Relaxed crystal structures

SrCu2Ga (R-3m), relaxed in PBE:
{"group": "R-3m", "cell": {"a": 4.289, "c": 16.069}, "sites": [["Sr", "3a", 0, 0, 0], ["Cu", "6c", 0, 0, 0.1893], ["Ga", "3b", 0, 0, 0.5]]}

CaCuSn (Pnma), relaxed in PBE:
{"group": "Pnma", "cell": {"a": 7.405, "b": 4.595, "c": 7.932}, "sites": [["Ca", "4c", -0.0075, 0.25, 0.7026], ["Cu", "4c", 0.1931, 0.25, 0.0853], ["Sn", "4c", 0.8081, 0.25, 0.0874]]}

SrCu2Al (R-3m), relaxed in PBE:
{"group": "R-3m", "cell": {"a": 4.302, "c": 16.152}, "sites": [["Sr", "3a", 0, 0, 0], ["Cu", "6c", 0, 0, 0.1883], ["Al", "3b", 0, 0, 0.5]]}

MgCuSn (F-43m), relaxed in PBE:
{"group": "F-43m", "cell": {"a": 6.246}, "sites": [["Mg", "4b", 0.5, 0.5, 0.5], ["Cu", "4c", 0.25, 0.25, 0.25], ["Sn", "4a", 0, 0, 0]]}

MgZrCu2Sn2 (I-42d), relaxed in PBE:
{"group": "I-42d", "cell": {"a": 6.235, "c": 12.512}, "sites": [["Mg", "4a", 0, 0, 0], ["Zr", "4b", 0, 0, 0.5], ["Cu", "8d", 0.2518, 0.25, 0.125], ["Sn", "8c", 0, 0, 0.248]]}

MgCuSb (F-43m), relaxed in PBE:
{"group": "F-43m", "cell": {"a": 6.25}, "sites": [["Mg", "4b", 0.5, 0.5, 0.5], ["Cu", "4c", 0.25, 0.25, 0.25], ["Sb", "4a", 0, 0, 0]]}

SrCu2Sb2 (P4/nmm), relaxed in PBE:
{"group": "P4/nmm", "origin": 2, "cell": {"a": 4.594, "c": 10.884}, "sites": [["Sr", "2c", 0.25, 0.25, 0.2365], ["Cu", "2a", 0.75, 0.25, 0], ["Cu", "2c", 0.25, 0.25, 0.6338], ["Sb", "2b", 0.75, 0.25, 0.5], ["Sb", "2c", 0.25, 0.25, 0.8712]]}

BaCu2Si2 (I4/mmm), relaxed in PBE:
{"group": "I4/mmm", "cell": {"a": 4.354, "c": 10.051}, "sites": [["Ba", "2a", 0, 0, 0], ["Cu", "4d", 0, 0.5, 0.25], ["Si", "4e", 0, 0, 0.3728]]}
